Relaxed crystal structures

YScV2O8 (I-4m2), relaxed in r2SCAN:
{"group": "I-4m2", "cell": {"a": 6.969, "c": 6.187}, "sites": [["Y", "2a", 0, 0, 0], ["Sc", "2c", 0, 0.5, 0.25], ["V", "2b", 0, 0, 0.5], ["V", "2d", 0, 0.5, 0.75], ["O", "8i", 0.1924, 0, 0.6716], ["O", "8i", 0.3169, 0, 0.0684]]}

SrThV2O8 (I-4m2), relaxed in r2SCAN:
{"group": "I-4m2", "cell": {"a": 7.414, "c": 6.484}, "sites": [["Sr", "2a", 0, 0, 0], ["Th", "2c", 0, 0.5, 0.25], ["V", "2b", 0, 0, 0.5], ["V", "2d", 0, 0.5, 0.75], ["O", "8i", 0.1845, 0, 0.6593], ["O", "8i", 0.3276, 0, 0.0749]]}

BaThV2O8 (I-4m2), relaxed in r2SCAN:
{"group": "I-4m2", "cell": {"a": 7.579, "c": 6.568}, "sites": [["Ba", "2a", 0, 0, 0], ["Th", "2c", 0, 0.5, 0.25], ["V", "2b", 0, 0, 0.5], ["V", "2d", 0, 0.5, 0.75], ["O", "8i", 0.1857, 0, 0.6512], ["O", "8i", 0.3345, 0, 0.0729]]}
